Relaxed surfaces of B8SbAs7 (F-43m)

Miller indices refer to the conventional cell with roughly a = 9.7 Å. A slab's termination, or an adsorbate's site, needn't be the most stable one. Unless it was free, the lattice is the bulk crystal's, which may come from another functional.

A (100) slab (21 As, 24 B and 3 Sb atoms), relaxed in r2SCAN with the first 16 atoms held:
48
Lattice="6.8543 0 0 0 6.8543 0 0 0 27.6233" pbc="T T F"
B 3.427 1.717 11.987
B 0 1.783 12.038
B 0 5.071 12.038
B 3.427 5.137 11.987
As 1.705 1.722 13.201
As 5.149 1.722 13.201
As 1.705 5.132 13.201
As 5.149 5.132 13.201
B 1.71 0 14.415
B 5.144 0 14.415
B 1.644 3.427 14.363
B 5.21 3.427 14.363
As 0 0 15.624
As 3.427 0 15.637
As 0 3.427 15.612
Sb 3.427 3.427 15.624
B 6.696 0.807 7.549
B 6.696 6.043 7.549
B 3.321 0.808 7.693
B 3.321 6.042 7.693
As 1.576 1.765 8.034
As 1.576 5.085 8.033
As 5.016 1.687 8.269
As 5.016 5.164 8.269
B 0.724 6.851 8.776
B 4.095 6.853 9.141
B 1.589 3.426 9.424
B 5.051 3.426 9.485
As 3.346 3.427 10.691
As 6.789 3.427 10.728
Sb 0.397 0 10.848
As 3.197 0 10.93
B 6.853 1.692 16.766
B 3.427 1.613 16.852
B 3.429 5.228 16.935
B 6.853 5.157 16.878
As 1.698 1.763 17.948
As 5.155 1.762 17.951
As 1.716 5.167 18.129
As 5.138 5.168 18.131
B 1.717 0.078 19.24
B 5.139 0.076 19.245
B 1.696 3.373 19.235
B 5.157 3.374 19.235
As 3.427 0.613 20.135
As 3.426 3.102 20.45
As 0 3.267 20.484
Sb 0.002 0.531 20.656

A (110) slab (21 As, 24 B and 3 Sb atoms), relaxed in r2SCAN:
48
Lattice="6.8543 0 0 0 9.6935 0 0 0 24.5546" pbc="T T F"
As 1.725 2.459 7.046
As 5.129 2.459 7.046
B 0 3.405 7.586
B 3.427 3.439 7.556
Sb 0 9.478 8.504
As 3.427 9.643 8.706
B 1.76 1.2 8.802
B 5.095 1.2 8.802
As 3.427 4.979 8.834
As 0 4.96 8.867
B 1.71 5.973 9.216
B 5.144 5.973 9.216
As 1.7 2.396 10.501
As 5.154 2.396 10.501
B 3.427 3.543 10.494
B 3.427 8.614 10.545
B 0 3.627 10.608
As 1.707 7.409 10.604
As 5.148 7.409 10.604
B 0 8.564 10.578
As 0 0.065 12.277
As 3.427 0.072 12.277
B 1.715 1.265 12.277
B 5.14 1.265 12.277
Sb 3.427 4.845 12.277
As 0 4.898 12.277
B 1.65 6.139 12.277
B 5.204 6.139 12.277
B 0 3.627 13.947
As 1.707 7.409 13.95
As 5.148 7.409 13.95
B 0 8.564 13.977
B 3.427 8.614 14.009
As 1.7 2.396 14.054
As 5.154 2.396 14.054
B 3.427 3.543 14.06
B 1.71 5.973 15.338
B 5.144 5.973 15.338
As 0 4.96 15.687
As 3.427 4.979 15.721
B 1.76 1.2 15.753
B 5.095 1.2 15.753
As 3.427 9.643 15.848
Sb 0 9.478 16.051
B 0 3.405 16.969
B 3.427 3.439 16.999
As 1.725 2.459 17.508
As 5.129 2.459 17.508

A (311) slab (28 As, 32 B and 4 Sb atoms), relaxed in r2SCAN with the first 27 atoms held:
64
Lattice="6.8543 0 0 -3.4272 11.3666 0 0 0 24.9602" pbc="T T F"
B 3.427 4.131 10.435
B -1.717 9.816 10.441
B 1.717 9.816 10.441
B 0 4.049 10.454
As 1.705 3.609 11.531
As 5.149 3.609 11.531
As 0 9.295 11.546
As 3.427 9.3 11.535
B 1.644 1.571 11.856
B 5.21 1.571 11.856
B 3.427 7.237 11.9
B 0 7.275 11.975
As 0 1.039 12.985
Sb 3.427 1.033 12.997
As -1.705 6.725 13
As 1.705 6.725 13
B 1.71 4.649 13.364
B 5.144 4.649 13.364
B 0 10.249 13.377
B 3.427 10.331 13.358
As 0 4.133 14.458
As 3.427 4.128 14.469
As -1.705 9.809 14.454
As 1.705 9.809 14.454
B 0 2.071 14.822
B -1.644 7.771 14.779
B 1.644 7.771 14.779
Sb 6.433 0.106 6.79
As 2.139 5.64 7.077
As 4.709 5.652 7.077
As 0.239 11.354 7.079
B 3.384 9.573 7.782
B 1.783 3.862 7.889
B 5.074 3.878 7.894
B 0.053 9.548 7.872
As -1.745 8.816 8.547
As 3.431 2.966 8.611
As 0 3.103 8.582
As 1.754 8.709 8.578
B -0.029 1.022 8.92
B -1.842 6.736 8.868
B 1.844 6.675 8.896
B 3.451 0.94 8.997
As 1.683 0.5 10.023
Sb -0.008 6.207 10.001
As 5.167 0.509 10.076
As 3.434 6.207 10.091
B 3.448 2.124 14.872
As 5.152 1.482 15.937
As 1.731 1.557 15.907
As -0.023 7.182 15.925
Sb 3.416 7.257 16.024
B -0.006 5.045 16.329
B 3.438 5.078 16.329
B 1.751 10.761 16.305
B -1.655 10.894 16.26
B 2.571 2.846 17.224
B 4.303 2.815 17.221
B -0.773 8.607 17.225
B -2.48 8.717 17.347
As 0.027 10.395 17.423
As 1.744 4.64 17.481
As 5.117 4.608 17.469
As 3.526 10.508 17.474

A (331) slab (35 As, 40 B and 5 Sb atoms), relaxed in r2SCAN with the first 32 atoms held:
80
Lattice="6.8543 0 0 3.4272 14.9387 0 0 0 24.5794" pbc="T T F"
B 6.854 9.371 10.431
B 1.717 1.963 10.488
B 5.137 1.963 10.488
B 3.427 9.437 10.483
As 3.427 0.786 10.765
As 6.854 0.774 10.768
As 5.149 8.254 10.757
As 8.559 8.254 10.757
B 6.854 4.721 11.602
B 5.071 12.235 11.588
B 8.638 12.235 11.588
B 3.427 4.686 11.678
As 1.722 3.54 11.885
As 5.132 3.54 11.885
As 3.427 11.019 11.874
Sb 6.854 11.007 11.877
B 3.427 0.002 12.707
B 5.144 7.467 12.711
B 8.564 7.467 12.711
B 3.427 14.875 12.654
As 3.427 6.278 12.992
As 6.854 6.29 12.989
As 5.132 13.757 12.98
As 8.577 13.757 12.98
B 1.783 2.8 13.812
B 5.071 2.8 13.812
B 3.427 10.224 13.826
B 6.854 10.189 13.902
As 3.427 1.584 14.098
Sb 6.854 1.572 14.101
As 5.149 9.044 14.109
As 8.559 9.044 14.109
Sb 3.427 14.649 7.018
As 5.159 7.469 7.318
As 8.55 7.469 7.318
As 6.854 14.81 7.336
B 1.745 0.951 7.54
B 5.11 0.951 7.54
B 3.427 8.52 7.622
B 6.854 8.559 7.583
B 3.427 3.704 8.413
As 1.7 2.725 8.467
As 5.154 2.725 8.467
As 3.427 10.329 8.481
As 6.854 10.344 8.461
B 6.854 3.813 8.562
B 5.137 11.364 8.564
B 8.571 11.364 8.564
B 1.637 6.743 9.329
B 5.217 6.743 9.329
B 3.427 14.17 9.36
B 6.854 14.162 9.394
Sb 3.427 5.502 9.578
As 6.854 5.531 9.627
As 5.126 13.028 9.659
As 8.582 13.028 9.659
B 3.427 5.533 14.926
B 6.854 5.565 14.933
B 5.136 13.011 14.924
B 8.573 13.011 14.924
As 1.727 4.397 15.155
As 5.128 4.397 15.155
As 3.427 11.846 15.169
As 6.854 11.853 15.182
B 3.427 0.746 16.027
B 5.202 8.282 16.047
B 8.507 8.282 16.047
B 6.854 0.652 16.237
As 6.854 7.034 16.425
As 5.172 14.5 16.368
As 8.537 14.5 16.368
B 1.729 3.17 16.747
B 5.125 3.17 16.747
Sb 3.427 6.953 16.682
B 3.427 10.642 16.778
B 6.854 10.687 16.802
As 3.427 2.319 17.489
As 6.854 2.361 17.477
As 5.155 9.827 17.522
As 8.554 9.827 17.522
